Relaxed structures from a DFT study of Al on Hf's site in a stack of monoclinic HfO2(010) between W(110) electrodes

They can include metastable forms and reference structures, such as a clean host or a free molecule. Learned potentials proposed many of the starting structures, and made any amorphous part.

A periodic cell (AlHf55O112W75), relaxed in r2SCAN:
243
Lattice="10.59 0 0 -1.6816 10.0883 0 0.0803 -0.7164 30.0287" pbc="T T T"
W 5.757 4.853 0.01
W 6.141 7.529 0.034
W 5.55 2.215 0.099
W 0.779 6.142 0.056
W 3.333 6.838 0.102
W 3.218 4.208 0.171
W 8.524 5.492 0.155
W 4.11 0.429 2.182
W 6.842 1.106 2.168
W 9.553 1.779 2.166
W 1.666 2.44 2.204
W 7.092 3.801 2.25
W 9.819 4.454 2.219
W 7.355 6.494 2.233
W -0.522 7.16 2.236
W 2.191 7.843 2.248
W 4.898 8.52 2.2
W 7.631 9.178 2.193
W -0.26 9.851 2.18
W 4.373 3.121 2.253
W 1.915 5.13 2.263
W 4.669 5.818 2.283
W 8.077 0.099 4.417
W 0.198 0.772 4.447
W 8.333 2.78 4.437
W 6.138 7.507 4.449
W 8.848 8.171 4.443
W 3.671 9.517 4.443
W 2.896 1.437 4.455
W 5.614 2.105 4.452
W 0.449 3.448 4.469
W 3.156 4.126 4.5
W 5.876 4.805 4.467
W 8.592 5.475 4.468
W 0.706 6.158 4.477
W 3.413 6.829 4.482
W 0.95 8.85 4.461
W 6.834 1.099 6.643
W 4.12 0.43 6.696
W 9.576 1.752 6.658
W 4.383 3.116 6.723
W 7.112 3.785 6.692
W -0.748 4.472 6.704
W 1.915 5.116 6.719
W 4.667 5.826 6.687
W 7.394 6.471 6.687
W -0.522 7.141 6.714
W 2.193 7.832 6.708
W 4.926 8.521 6.662
W 7.614 9.159 6.67
W -0.249 9.829 6.717
W 1.662 2.448 6.773
W 8.364 2.813 8.735
W 3.344 6.844 8.772
W 8.039 0.104 8.915
W 0.072 0.728 8.881
W 5.634 2.06 8.946
W 3.216 4.179 8.86
W 5.923 4.828 8.897
W 0.649 6.16 8.93
W 6.128 7.47 8.868
W 3.684 9.547 8.863
W 2.953 1.424 8.983
W 8.579 5.433 9.019
W 8.841 8.156 8.957
W 0.867 8.844 8.961
W 0.496 3.441 9.123
O 2.298 3.006 10.314
O 0.04 1.876 10.576
O 4.517 4.797 10.56
O 2.681 -0.17 10.753
O 5.622 7.482 10.822
O 3.467 9.108 10.845
O 8.008 0.003 10.886
O 5.891 2.439 11.025
Hf 7.364 8.468 11.438
Hf 3.968 2.965 11.615
Hf 7.834 3.47 11.559
Hf 6.283 0.494 11.853
Hf 1.034 0.707 11.907
Hf 0.178 5.872 11.913
Al 1.994 8.785 11.929
Hf 5.429 5.929 12.057
O 1.822 7.044 12.451
O 2.645 1.793 12.653
O 7.899 1.834 12.652
O 9.239 4.477 12.749
O 7.148 6.871 12.712
O 8.526 9.522 12.868
O 6.61 4.425 13.004
O 3.988 4.467 13.046
O 1.238 4.629 13.083
O 0.601 9.398 13.168
O 5.797 9.446 13.21
O 3.141 9.558 13.163
O 5.135 1.963 13.27
O -0.807 6.937 13.314
O 0.081 1.822 13.407
O 4.426 6.941 13.436
Hf 2.7 5.876 14.042
Hf 8.917 0.762 14.066
Hf 8.124 5.794 14.085
Hf 3.575 0.78 14.197
Hf 0.11 3.529 14.491
Hf 5.343 3.582 14.601
Hf -0.75 8.599 14.557
Hf 4.517 8.643 14.617
O 8.92 2.526 15.14
O 8.112 7.529 15.2
O 2.732 7.569 15.208
O 3.647 2.525 15.274
O 6.809 4.935 15.542
O 7.656 -0.075 15.642
O 10.286 -0.101 15.616
O 1.53 4.95 15.588
O 9.479 4.94 15.584
O 2.323 -0.091 15.65
O 4.978 -0.072 15.727
O 4.151 4.977 15.667
O 0.979 2.519 16.022
O 6.292 2.479 16.002
O 0.141 7.537 16.027
O 5.44 7.552 16.052
Hf 8.027 3.54 16.669
Hf 2.713 3.588 16.729
Hf 1.874 8.599 16.745
Hf 7.191 8.598 16.691
Hf 0.969 0.78 17.145
Hf 0.145 5.795 17.123
Hf 6.289 0.767 17.172
Hf 5.429 5.826 17.155
O 2.699 1.826 17.811
O 8.029 1.825 17.787
O 1.874 6.858 17.819
O 7.183 6.855 17.791
O 9.301 4.424 18.134
O 3.998 4.438 18.2
O 6.647 4.411 18.221
O 3.167 9.461 18.218
O 8.466 9.469 18.157
O 1.35 4.426 18.267
O 0.511 9.468 18.264
O 5.82 9.461 18.264
O 0.069 1.822 18.64
O 5.366 1.829 18.636
O -0.753 6.844 18.625
O 4.526 6.864 18.647
Hf 3.624 0.787 19.306
Hf 8.921 0.763 19.3
Hf 2.783 5.823 19.326
Hf 8.083 5.792 19.278
Hf 0.07 3.55 19.748
Hf 5.361 3.568 19.739
Hf -0.749 8.57 19.733
Hf 4.542 8.604 19.761
O 3.618 2.524 20.386
O 8.906 2.511 20.371
O 2.81 7.541 20.44
O 8.106 7.519 20.378
O 6.791 4.939 20.736
O 2.36 -0.116 20.768
O 7.642 -0.109 20.759
O 10.29 -0.119 20.838
O 1.501 4.954 20.785
O 4.993 -0.095 20.876
O 4.145 4.935 20.902
O 9.439 4.935 20.869
O 0.984 2.5 21.215
O 6.258 2.491 21.215
O 0.168 7.539 21.234
O 5.473 7.509 21.207
Hf 2.703 3.561 21.915
Hf 7.978 3.552 21.88
Hf 1.893 8.614 21.919
Hf 7.19 8.565 21.867
Hf 1.004 0.735 22.304
Hf 6.244 0.795 22.361
Hf 0.143 5.808 22.356
Hf 5.412 5.817 22.376
O 2.734 1.814 22.949
O 8.011 1.792 22.952
O 1.866 6.905 23.086
O 7.172 6.865 23.055
O 5.811 9.381 23.312
O 1.332 4.408 23.444
O 6.599 4.38 23.353
O 9.269 4.381 23.397
O 8.509 9.364 23.371
O 0.535 9.471 23.438
O 3.177 9.479 23.4
O 3.941 4.461 23.458
O 0.097 1.759 23.768
O -0.72 6.845 23.849
O 5.35 1.883 23.874
O 4.485 6.873 23.853
Hf 8.904 0.645 24.359
Hf 3.587 0.825 24.527
Hf 2.745 5.82 24.541
Hf 8.098 5.754 24.462
Hf -0.005 3.441 24.935
Hf 4.564 8.673 24.907
Hf 5.28 3.607 25.001
Hf -0.643 8.612 25.015
O 7.385 0.143 25.626
O 9.081 2.182 25.629
O 3.478 2.561 25.653
O 6.691 5.005 25.737
O 2.39 -0.102 25.928
O 4.956 -0.023 25.941
O 1.319 4.963 25.929
O 8.61 7.182 25.92
O 3.097 7.422 25.956
O 10.136 -0.389 26.095
O 9.267 4.639 26.126
O 3.96 4.955 26.23
O 5.85 7.61 26.3
O 0.542 7.592 26.419
O 0.853 2.419 26.509
O 6.138 2.677 26.601
Hf 2.447 3.611 27.102
Hf 1.988 8.911 27.167
Hf -0.199 5.959 27.314
Hf 6.422 0.76 27.385
Hf 9.94 1.257 27.381
Hf 7.512 4.088 27.368
Hf 7.508 8.102 27.368
Hf 4.527 6.585 27.49
O 8.243 -0.272 27.92
O 8.213 2.178 27.922
O 4.016 8.728 27.898
O 0.617 4.335 28.344
O 6.011 5.278 28.271
O 8.542 5.947 28.254
O 4.507 0.84 28.424
O 2.339 2.389 28.766
W 3.006 0.679 29.881
W 3.735 8.678 29.902
W 8.167 -0.623 29.951
W 0.326 -0.038 29.983
W 8.379 2.172 29.955
W 0.532 2.675 29.963
W 8.957 7.41 29.972
W 1.029 8.123 29.985

A periodic cell (AlHf55O112W75), relaxed in r2SCAN:
243
Lattice="10.59 0 0 -1.6816 10.0883 0 0.0803 -0.7164 30.0287" pbc="T T T"
W 5.757 4.892 0.008
W 6.137 7.567 0.033
W 5.554 2.255 0.093
W 8.525 5.541 0.143
W 0.773 6.176 0.054
W 3.333 6.877 0.101
W 3.218 4.245 0.166
W 4.112 0.472 2.174
W 6.843 1.15 2.161
W 9.552 1.823 2.164
W 1.663 2.483 2.197
W 4.375 3.167 2.245
W 7.095 3.847 2.244
W 9.815 4.497 2.215
W 7.358 6.537 2.229
W -0.526 7.205 2.236
W 2.189 7.887 2.24
W 4.901 8.563 2.194
W 7.632 9.223 2.191
W -0.263 9.895 2.178
W 1.911 5.175 2.255
W 4.669 5.861 2.28
W 8.079 0.148 4.417
W 0.192 0.821 4.449
W 2.894 1.491 4.442
W 5.62 2.156 4.44
W 8.333 2.828 4.435
W 6.139 7.558 4.449
W 8.84 8.219 4.447
W 0.944 8.901 4.447
W 3.674 9.57 4.432
W 0.443 3.498 4.462
W 3.153 4.175 4.489
W 5.878 4.859 4.458
W 8.587 5.523 4.47
W 0.7 6.206 4.469
W 3.411 6.879 4.469
W 6.838 1.151 6.64
W 4.131 0.49 6.667
W 9.581 1.793 6.676
W 4.395 3.19 6.691
W 7.111 3.837 6.691
W -0.747 4.521 6.708
W 1.905 5.171 6.704
W 4.662 5.886 6.671
W 7.383 6.522 6.698
W -0.534 7.188 6.716
W 2.176 7.882 6.671
W 4.921 8.577 6.659
W 7.608 9.21 6.692
W -0.262 9.877 6.706
W 1.655 2.496 6.764
W 8.365 2.851 8.729
W 3.32 6.919 8.721
W 3.211 4.26 8.847
W 3.621 9.61 8.838
W 8.028 0.158 8.928
W 2.954 1.587 8.898
W 5.637 2.115 8.941
W 5.918 4.874 8.896
W 6.088 7.526 8.891
W 0.88 8.902 8.879
W 0.068 0.73 8.975
W 8.546 5.466 9.05
W 0.619 6.225 8.958
W 8.786 8.145 8.972
W 0.478 3.507 9.116
O 2.104 0.309 10.232
O 2.292 3.086 10.296
O -0.006 1.978 10.625
O 4.509 4.787 10.555
O 7.986 0.053 10.915
O 5.534 7.555 10.872
O 3.143 9.316 10.861
O 5.878 2.405 11.023
Hf 7.829 3.426 11.544
Hf 7.318 8.496 11.451
Hf 3.952 2.947 11.581
Hf 6.247 0.462 11.871
Hf 0.172 5.763 11.928
Hf 0.934 0.77 11.953
Hf 5.439 5.918 12.028
Al 2.033 8.586 12.069
O 1.868 6.89 12.511
O 2.646 1.742 12.61
O 7.856 1.824 12.713
O 7.164 6.851 12.685
O 9.236 4.43 12.762
O 8.504 9.51 12.911
O 4.006 4.413 13.039
O 6.613 4.404 12.994
O 0.604 9.347 12.976
O 1.245 4.533 13.117
O 3.158 9.44 13.231
O 5.787 9.412 13.217
O 5.139 1.891 13.259
O -0.791 6.885 13.305
O 0.041 1.821 13.45
O 4.456 6.877 13.469
Hf 8.881 0.741 14.101
Hf 2.734 5.78 14.084
Hf 8.111 5.761 14.068
Hf 3.586 0.745 14.164
Hf 0.095 3.519 14.54
Hf -0.762 8.554 14.516
Hf 5.359 3.536 14.585
Hf 4.531 8.586 14.642
O 3.641 2.48 15.244
O 8.915 2.492 15.19
O 2.753 7.501 15.233
O 8.12 7.504 15.181
O 6.807 4.896 15.536
O 2.311 -0.146 15.559
O 10.286 -0.143 15.626
O 1.53 4.91 15.616
O 9.467 4.924 15.595
O 4.97 -0.111 15.738
O 7.652 -0.119 15.658
O 4.161 4.914 15.669
O 6.282 2.44 16.004
O 0.985 2.479 16.03
O 0.137 7.506 16.01
O 5.46 7.502 16.071
Hf 2.721 3.536 16.736
Hf 8.014 3.515 16.69
Hf 1.87 8.563 16.73
Hf 7.202 8.557 16.701
Hf 0.961 0.738 17.139
Hf 0.143 5.774 17.131
Hf 6.28 0.73 17.182
Hf 5.433 5.782 17.165
O 2.71 1.772 17.791
O 8.014 1.795 17.801
O 1.868 6.834 17.822
O 7.196 6.81 17.789
O 9.302 4.395 18.141
O 3.996 4.403 18.2
O 6.644 4.376 18.229
O 0.505 9.434 18.238
O 3.163 9.425 18.22
O 8.463 9.435 18.165
O 1.354 4.391 18.266
O 5.821 9.424 18.266
O 0.071 1.787 18.629
O 5.362 1.797 18.64
O -0.751 6.818 18.63
O 4.53 6.828 18.649
Hf 8.917 0.735 19.304
Hf 3.625 0.751 19.307
Hf 2.781 5.794 19.326
Hf 8.086 5.762 19.292
Hf 0.07 3.52 19.747
Hf 5.357 3.535 19.747
Hf -0.751 8.545 19.735
Hf 4.539 8.573 19.762
O 3.61 2.496 20.379
O 8.908 2.484 20.371
O 2.809 7.513 20.439
O 8.106 7.495 20.379
O 6.788 4.912 20.738
O 2.355 -0.144 20.755
O 7.637 -0.134 20.759
O 10.288 -0.143 20.838
O 1.498 4.929 20.781
O 4.99 -0.121 20.875
O 4.143 4.907 20.901
O 9.439 4.907 20.87
O 0.983 2.474 21.211
O 6.257 2.464 21.216
O 0.167 7.515 21.232
O 5.472 7.485 21.206
Hf 2.7 3.54 21.916
Hf 7.978 3.527 21.884
Hf 7.187 8.545 21.87
Hf 1.89 8.591 21.919
Hf 1 0.715 22.306
Hf 6.242 0.77 22.365
Hf 0.142 5.785 22.357
Hf 5.408 5.797 22.378
O 2.734 1.792 22.939
O 8.01 1.769 22.951
O 7.17 6.843 23.047
O 1.867 6.883 23.08
O 6.597 4.357 23.348
O 5.811 9.359 23.313
O 1.332 4.386 23.439
O 9.267 4.363 23.398
O 8.507 9.347 23.369
O 0.533 9.451 23.43
O 3.173 9.461 23.398
O 3.939 4.446 23.453
O 0.1 1.743 23.77
O -0.715 6.826 23.845
O 5.348 1.867 23.871
O 4.484 6.858 23.853
Hf 8.905 0.628 24.366
Hf 3.584 0.811 24.525
Hf 8.096 5.742 24.461
Hf 2.743 5.805 24.54
Hf -0.011 3.428 24.939
Hf 4.559 8.66 24.912
Hf 5.278 3.594 24.996
Hf -0.652 8.599 25.009
O 7.373 0.14 25.618
O 9.076 2.173 25.623
O 3.473 2.551 25.643
O 6.683 5 25.728
O 2.381 -0.113 25.921
O 4.946 -0.029 25.939
O 1.313 4.955 25.919
O 8.581 7.192 25.884
O 3.086 7.414 25.953
O 10.131 -0.39 26.088
O 9.26 4.636 26.14
O 3.957 4.948 26.226
O 5.838 7.609 26.299
O 0.527 7.582 26.422
O 0.849 2.413 26.513
O 6.136 2.676 26.599
Hf 2.445 3.608 27.092
Hf 1.977 8.903 27.165
Hf -0.202 5.954 27.33
Hf 6.419 0.757 27.384
Hf 9.931 1.249 27.39
Hf 7.499 4.092 27.368
Hf 7.502 8.091 27.363
Hf 4.514 6.584 27.494
O 8.244 -0.267 27.91
O 8.211 2.188 27.919
O 4.01 8.738 27.888
O 8.523 6.03 28.229
O 0.637 4.341 28.34
O 6.009 5.295 28.26
O 4.515 0.864 28.425
O 2.347 2.412 28.767
W 8.171 -0.585 29.944
W 3.01 0.712 29.879
W 8.381 2.213 29.949
W 3.736 8.715 29.893
W 0.326 0.002 29.981
W 0.53 2.717 29.957
W 8.958 7.453 29.973
W 1.03 8.158 29.984

A periodic cell (AlHf55O112W75), relaxed in r2SCAN:
243
Lattice="10.59 0 0 -1.6816 10.0883 0 0.0803 -0.7164 30.0287" pbc="T T T"
W 5.729 4.892 0.001
W 0.749 6.178 0.046
W 6.115 7.566 0.03
W 5.528 2.258 0.085
W 8.498 5.539 0.138
W 3.305 6.88 0.094
W 3.191 4.25 0.159
W 9.519 1.828 2.15
W 4.08 0.474 2.168
W 6.808 1.152 2.155
W 1.632 2.484 2.187
W 4.341 3.168 2.237
W 7.061 3.849 2.235
W 9.785 4.501 2.207
W 1.879 5.178 2.248
W 7.323 6.54 2.22
W -0.557 7.208 2.227
W 2.156 7.888 2.235
W 4.864 8.566 2.188
W 7.597 9.227 2.184
W -0.293 9.896 2.17
W 4.635 5.866 2.272
W 8.038 0.151 4.405
W 0.156 0.826 4.432
W 2.859 1.493 4.431
W 5.577 2.155 4.436
W 8.294 2.83 4.42
W 0.408 3.503 4.448
W 5.84 4.86 4.448
W 6.1 7.562 4.44
W 8.803 8.222 4.429
W 0.913 8.905 4.441
W 3.632 9.57 4.431
W 3.119 4.181 4.483
W 8.553 5.53 4.457
W 0.665 6.212 4.463
W 3.372 6.881 4.467
W 6.789 1.151 6.634
W 9.53 1.817 6.649
W 4.068 0.487 6.67
W 1.613 2.508 6.732
W 4.351 3.185 6.686
W 7.07 3.843 6.67
W 9.798 4.53 6.684
W 1.873 5.175 6.701
W 4.627 5.887 6.666
W 7.345 6.527 6.676
W -0.556 7.218 6.702
W 2.142 7.893 6.683
W 4.877 8.579 6.653
W 7.57 9.221 6.669
W -0.312 9.89 6.668
W 8.318 2.871 8.72
W 2.808 1.539 8.84
W 3.2 4.254 8.843
W 3.298 6.906 8.751
W 7.993 0.172 8.891
W 0.05 0.798 8.92
W 5.622 2.124 8.9
W 5.883 4.872 8.879
W 0.604 6.178 8.892
W 6.053 7.523 8.869
W 8.761 8.23 8.903
W 3.552 9.591 8.876
W 8.546 5.512 8.991
W 0.829 8.949 9.011
W 0.424 3.516 9.149
O 2.282 3.059 10.279
O 0.024 1.901 10.643
O 4.512 4.797 10.552
O 5.541 7.513 10.846
O 7.934 0.033 10.865
O 3.359 9.319 10.894
O 5.873 2.361 11.012
O 0.729 9.179 10.96
Hf 7.3 8.496 11.426
Hf 7.874 3.415 11.549
Hf 3.968 2.932 11.555
Hf 1.086 0.581 11.802
Hf 0.244 5.789 11.95
Hf 6.286 0.486 11.968
Hf 5.462 5.896 12.033
Al 2.034 8.675 12.066
O 2.775 1.584 12.477
O 1.915 6.931 12.479
O 7.211 6.827 12.639
O 7.937 1.808 12.686
O 9.281 4.441 12.714
O 8.574 9.459 12.823
O 4.031 4.404 13.029
O 6.65 4.385 12.984
O 1.295 4.54 13.106
O 5.867 9.389 13.213
O 3.213 9.462 13.246
O 5.192 1.898 13.308
O -0.738 6.882 13.329
O 0.697 9.346 13.328
O 0.181 1.738 13.429
O 4.509 6.868 13.484
Hf 8.996 0.717 14.064
Hf 2.769 5.8 14.086
Hf 8.158 5.766 14.06
Hf 3.618 0.726 14.232
Hf 0.154 3.449 14.503
Hf 5.381 3.544 14.584
Hf -0.712 8.556 14.579
Hf 4.576 8.585 14.648
O 8.962 2.473 15.139
O 3.629 2.511 15.229
O 2.787 7.511 15.239
O 8.12 7.49 15.179
O 6.844 4.897 15.525
O 7.695 -0.119 15.641
O 10.325 -0.148 15.625
O 1.564 4.906 15.607
O 9.508 4.894 15.572
O 2.367 -0.108 15.724
O 5.012 -0.11 15.746
O 4.188 4.929 15.673
O 6.309 2.448 16.008
O 0.17 7.501 16.044
O 0.997 2.482 16.061
O 5.476 7.51 16.091
Hf 2.742 3.544 16.746
Hf 8.058 3.508 16.659
Hf 7.226 8.558 16.701
Hf 1.911 8.559 16.764
Hf 0.17 5.75 17.126
Hf 1.004 0.735 17.166
Hf 6.323 0.737 17.18
Hf 5.463 5.78 17.169
O 2.735 1.791 17.824
O 8.066 1.791 17.778
O 1.895 6.817 17.831
O 7.221 6.811 17.791
O 9.328 4.388 18.129
O 4.026 4.404 18.206
O 6.68 4.369 18.221
O 3.199 9.426 18.229
O 8.496 9.433 18.164
O 1.378 4.387 18.276
O 0.546 9.428 18.294
O 5.853 9.428 18.268
O 5.398 1.793 18.646
O -0.724 6.805 18.634
O 0.102 1.783 18.664
O 4.558 6.825 18.657
Hf 8.947 0.736 19.305
Hf 3.652 0.751 19.322
Hf 2.807 5.792 19.335
Hf 8.112 5.756 19.284
Hf 5.384 3.536 19.743
Hf -0.728 8.534 19.742
Hf 0.09 3.519 19.752
Hf 4.564 8.574 19.762
O 3.639 2.496 20.392
O 8.918 2.486 20.369
O 2.831 7.514 20.444
O 8.123 7.487 20.381
O 6.807 4.911 20.734
O 2.378 -0.139 20.782
O 7.659 -0.135 20.76
O 10.307 -0.149 20.842
O 1.518 4.93 20.789
O 5.013 -0.123 20.881
O 4.165 4.906 20.905
O 9.457 4.905 20.872
O 0.997 2.478 21.224
O 6.274 2.465 21.22
O 0.186 7.512 21.24
O 5.489 7.484 21.21
Hf 2.718 3.538 21.917
Hf 7.992 3.528 21.881
Hf 7.204 8.541 21.867
Hf 1.908 8.59 21.923
Hf 1.015 0.713 22.308
Hf 6.257 0.773 22.367
Hf 0.156 5.782 22.36
Hf 5.422 5.797 22.379
O 2.744 1.793 22.947
O 8.024 1.769 22.951
O 7.182 6.842 23.051
O 1.876 6.884 23.086
O 6.609 4.357 23.35
O 5.822 9.357 23.314
O 1.343 4.385 23.446
O 9.277 4.361 23.399
O 8.519 9.343 23.374
O 0.545 9.448 23.44
O 3.184 9.463 23.402
O 3.949 4.446 23.456
O 0.109 1.737 23.776
O 5.356 1.868 23.873
O -0.707 6.822 23.851
O 4.493 6.857 23.854
Hf 8.911 0.624 24.363
Hf 3.589 0.81 24.527
Hf 8.103 5.737 24.461
Hf 2.749 5.803 24.541
Hf -0.007 3.425 24.934
Hf 4.563 8.66 24.906
Hf 5.28 3.595 24.992
Hf -0.648 8.6 25.008
O 7.374 0.142 25.617
O 9.077 2.172 25.62
O 3.473 2.553 25.645
O 6.681 5.003 25.727
O 2.38 -0.108 25.925
O 4.948 -0.028 25.94
O 1.311 4.956 25.923
O 8.589 7.187 25.893
O 3.086 7.416 25.95
O 10.129 -0.393 26.093
O 9.255 4.631 26.134
O 3.955 4.95 26.227
O 5.836 7.608 26.302
O 0.529 7.584 26.423
O 0.846 2.413 26.513
O 6.128 2.679 26.6
Hf 2.442 3.607 27.088
Hf 1.974 8.906 27.162
Hf -0.212 5.955 27.317
Hf 6.412 0.76 27.376
Hf 9.924 1.255 27.38
Hf 7.492 4.096 27.367
Hf 7.499 8.096 27.359
Hf 4.505 6.587 27.489
O 8.233 -0.267 27.909
O 8.2 2.187 27.911
O 4.002 8.739 27.889
O 8.513 6.012 28.229
O 0.607 4.338 28.339
O 5.995 5.298 28.259
O 4.496 0.858 28.423
O 2.321 2.413 28.764
W 8.145 -0.588 29.938
W 2.981 0.715 29.874
W 8.353 2.212 29.942
W 0.504 2.721 29.949
W 3.711 8.718 29.89
W 0.301 0.003 29.976
W 8.933 7.451 29.966
W 1.003 8.162 29.976

A periodic cell (AlHf55O112W75), relaxed in r2SCAN:
243
Lattice="10.59 0 0 -1.6816 10.0883 0 0.0803 -0.7164 30.0287" pbc="T T T"
W 5.762 4.848 0.019
W 6.144 7.523 0.039
W 5.551 2.202 0.105
W 0.781 6.137 0.063
W 3.338 6.831 0.111
W 3.22 4.197 0.179
W 8.528 5.487 0.164
W 4.112 0.421 2.194
W 6.844 1.097 2.179
W 9.554 1.771 2.179
W 1.669 2.432 2.214
W 9.82 4.448 2.23
W 7.357 6.486 2.245
W -0.52 7.153 2.249
W 4.902 8.513 2.215
W 7.631 9.17 2.204
W -0.256 9.843 2.189
W 4.377 3.115 2.264
W 7.094 3.79 2.26
W 1.919 5.123 2.274
W 4.673 5.808 2.295
W 2.194 7.833 2.259
W 8.079 0.089 4.438
W 8.334 2.773 4.445
W 0.2 0.761 4.457
W 2.901 1.427 4.466
W 5.616 2.094 4.471
W 0.451 3.438 4.481
W 3.159 4.113 4.509
W 5.877 4.801 4.484
W 8.589 5.466 4.486
W 0.707 6.15 4.487
W 3.415 6.817 4.498
W 6.139 7.497 4.467
W 8.851 8.163 4.455
W 0.952 8.843 4.479
W 3.67 9.504 4.46
W 6.836 1.101 6.648
W 4.13 0.414 6.743
W 9.58 1.742 6.677
W 4.385 3.102 6.742
W 7.112 3.782 6.722
W 9.836 4.457 6.704
W 1.917 5.102 6.729
W 4.661 5.808 6.707
W 7.388 6.473 6.711
W -0.531 7.128 6.733
W 2.192 7.803 6.73
W 4.923 8.504 6.695
W 7.606 9.147 6.688
W -0.239 9.809 6.733
W 1.669 2.429 6.778
W 8.362 2.794 8.743
W 3.281 6.86 8.839
W 0.104 0.683 8.868
W 3.188 4.187 8.864
W 5.91 4.847 8.907
W 0.587 6.101 8.924
W 6.096 7.479 8.903
W 3.726 9.588 8.854
W 8.044 0.101 8.952
W 2.988 1.407 9.021
W 5.623 2.051 9.02
W 8.867 8.132 8.983
W 0.885 8.824 9.041
W 0.5 3.41 9.103
W 8.552 5.413 9.101
O 2.775 8.349 10.246
O 2.274 3.004 10.319
O 4.452 4.82 10.542
O 0.053 1.836 10.559
O 2.677 -0.05 10.755
O 8.148 0.065 10.923
O 5.582 7.62 10.884
O 5.937 2.604 11.046
Hf 7.844 3.579 11.534
Hf 7.405 8.466 11.454
Hf 3.954 2.974 11.6
Hf 6.428 0.658 11.846
Hf 1.028 0.75 11.937
Hf 0.1 5.84 11.899
Al 1.892 8.72 11.86
Hf 5.425 5.956 12
O 1.754 7.006 12.446
O 2.639 1.821 12.678
O 7.909 1.905 12.659
O 9.235 4.475 12.825
O 7.11 6.913 12.75
O 3.195 9.568 12.81
O 8.549 9.538 12.895
O 3.988 4.473 13.031
O 6.603 4.482 13.009
O 1.219 4.607 13.056
O 0.631 9.383 13.145
O 5.812 9.514 13.22
O 5.163 1.968 13.25
O -0.841 6.954 13.301
O 0.07 1.853 13.41
O 4.393 6.946 13.38
Hf 2.67 5.873 13.988
Hf 3.63 0.758 14.125
Hf 8.933 0.787 14.085
Hf 8.101 5.818 14.099
Hf 0.099 3.564 14.492
Hf -0.744 8.608 14.546
Hf 5.341 3.601 14.584
Hf 4.542 8.617 14.561
O 2.719 7.598 15.132
O 3.653 2.504 15.237
O 8.923 2.536 15.16
O 8.123 7.548 15.215
O 2.347 -0.076 15.611
O 5.017 -0.076 15.603
O 7.678 -0.07 15.648
O 10.302 -0.084 15.611
O 6.803 4.945 15.552
O 1.527 4.962 15.562
O 9.468 4.96 15.601
O 4.148 4.975 15.654
O 0.983 2.535 16.015
O 6.292 2.489 15.985
O 0.147 7.546 16.015
O 5.44 7.555 16.01
Hf 2.722 3.585 16.693
Hf 8.024 3.553 16.676
Hf 1.88 8.601 16.7
Hf 7.197 8.612 16.694
Hf 0.984 0.794 17.128
Hf 6.297 0.771 17.135
Hf 0.148 5.805 17.118
Hf 5.427 5.829 17.142
O 2.712 1.835 17.791
O 8.019 1.83 17.783
O 1.888 6.867 17.785
O 7.171 6.865 17.788
O 9.302 4.43 18.14
O 3.177 9.48 18.148
O 1.356 4.436 18.248
O 4.001 4.443 18.181
O 6.645 4.42 18.215
O 0.522 9.474 18.241
O 8.474 9.477 18.15
O 5.822 9.467 18.255
O 0.074 1.829 18.625
O 5.374 1.832 18.617
O -0.749 6.854 18.614
O 4.524 6.875 18.626
Hf 3.635 0.789 19.281
Hf 8.925 0.771 19.292
Hf 2.785 5.826 19.304
Hf 8.083 5.802 19.274
Hf 0.075 3.557 19.737
Hf 5.363 3.567 19.726
Hf -0.741 8.582 19.721
Hf 4.548 8.608 19.746
O 3.62 2.525 20.369
O 8.913 2.516 20.364
O 8.113 7.528 20.37
O 2.808 7.551 20.412
O 6.794 4.943 20.728
O 2.366 -0.11 20.75
O 5 -0.092 20.849
O 7.648 -0.105 20.751
O 10.296 -0.112 20.83
O 1.504 4.96 20.769
O 4.147 4.94 20.887
O 9.442 4.942 20.864
O 0.988 2.505 21.206
O 6.262 2.495 21.205
O 0.171 7.546 21.225
O 5.475 7.515 21.192
Hf 2.707 3.565 21.902
Hf 7.982 3.557 21.873
Hf 1.896 8.617 21.904
Hf 7.195 8.571 21.86
Hf 1.009 0.741 22.297
Hf 6.249 0.797 22.349
Hf 0.147 5.814 22.348
Hf 5.415 5.82 22.366
O 2.741 1.818 22.937
O 8.013 1.796 22.945
O 7.175 6.869 23.044
O 1.874 6.908 23.072
O 6.603 4.385 23.346
O 5.814 9.385 23.305
O 1.337 4.413 23.434
O 9.272 4.385 23.392
O 3.946 4.464 23.447
O 8.511 9.369 23.366
O 0.539 9.474 23.427
O 3.182 9.484 23.383
O 0.101 1.763 23.762
O -0.715 6.848 23.844
O 4.49 6.875 23.845
O 5.357 1.885 23.867
Hf 8.907 0.649 24.355
Hf 3.593 0.826 24.517
Hf 2.75 5.821 24.532
Hf 8.101 5.758 24.457
Hf -0.001 3.445 24.93
Hf 4.57 8.674 24.902
Hf 5.284 3.607 24.996
Hf -0.639 8.614 25.011
O 7.392 0.141 25.624
O 9.085 2.184 25.626
O 3.481 2.561 25.645
O 6.696 5.004 25.733
O 2.397 -0.101 25.919
O 4.962 -0.025 25.934
O 1.325 4.962 25.922
O 8.609 7.187 25.916
O 3.1 7.423 25.95
O 10.142 -0.385 26.095
O 9.272 4.642 26.119
O 3.964 4.956 26.226
O 5.85 7.61 26.3
O 0.543 7.595 26.419
O 0.856 2.421 26.507
O 6.142 2.676 26.598
Hf 2.45 3.608 27.101
Hf 1.992 8.913 27.165
Hf -0.194 5.958 27.314
Hf 6.424 0.76 27.385
Hf 9.943 1.261 27.382
Hf 7.515 4.09 27.367
Hf 7.511 8.107 27.368
Hf 4.53 6.585 27.491
O 8.246 -0.271 27.923
O 8.218 2.182 27.926
O 4.015 8.725 27.903
O 0.628 4.34 28.342
O 6.013 5.273 28.275
O 8.55 5.928 28.257
O 4.508 0.841 28.418
O 2.342 2.386 28.769
W 3.015 0.672 29.885
W 3.738 8.67 29.912
W 8.168 -0.625 29.958
W 0.327 -0.043 29.992
W 8.383 2.167 29.964
W 0.534 2.67 29.973
W 8.955 7.406 29.976
W 1.032 8.118 29.993
